Relaxed structures from a DFT study of a free-standing (110) film of 8 cation layers cut from tetragonal (P42/nmc) HfO2; indexed on a 3.6 × 3.6 × 5.2 Å cell, in-plane lattice relaxed, with areas as cut, bare

They can include metastable forms, forms that only their symmetry keeps from distorting, and reference structures, such as a clean host or a free molecule. Many lattices were held, and may come from another functional. Learned potentials proposed many of the starting structures, and made any amorphous part.

A film (16 Hf and 32 O atoms), relaxed in r2SCAN+rVV10 with the lattice free:
48
Lattice="5.0165 -0.0026 0 -0.0027 5.0515 0 0 0 34" pbc="T T F"
O 3.847 1.312 7.048
O 1.34 3.82 7.022
Hf 2.569 0.023 7.968
Hf 0.077 2.557 8
O 1.406 1.35 8.948
O 3.922 3.93 8.897
O 3.943 1.423 9.643
O 1.401 3.877 9.605
Hf 0.014 5.021 10.559
Hf 2.503 2.481 10.655
O 3.734 3.877 11.644
O 1.272 1.146 11.672
O 3.713 1.344 12.13
O 1.258 3.658 12.097
Hf -0.002 2.494 13.181
Hf 2.501 5.015 13.174
O 1.282 1.39 14.325
O 3.703 3.576 14.313
O 3.739 1.016 14.581
O 1.244 3.943 14.565
Hf 2.502 2.485 15.685
Hf 5.01 5.012 15.77
O 1.251 1.033 16.997
O 3.758 1.468 16.998
O 1.251 3.512 16.999
O 3.759 3.941 16.998
Hf 2.503 5.013 18.223
Hf 0 2.484 18.313
O 3.783 1.01 19.413
O 1.257 3.942 19.433
O 1.223 1.389 19.668
O 3.815 3.571 19.683
Hf 2.503 2.491 20.817
Hf -0.002 5.013 20.82
O 3.811 1.345 21.862
O 1.244 3.657 21.9
O 1.234 1.144 22.322
O 3.785 3.877 22.354
Hf -0.001 2.478 23.338
Hf 2.483 5.016 23.437
O 3.559 1.438 24.345
O 1.094 3.877 24.393
O 1.087 1.349 25.047
O 3.587 3.94 25.103
Hf 4.955 0.014 26.036
Hf 2.425 2.552 25.993
O 3.672 1.311 26.943
O 1.161 3.814 26.978
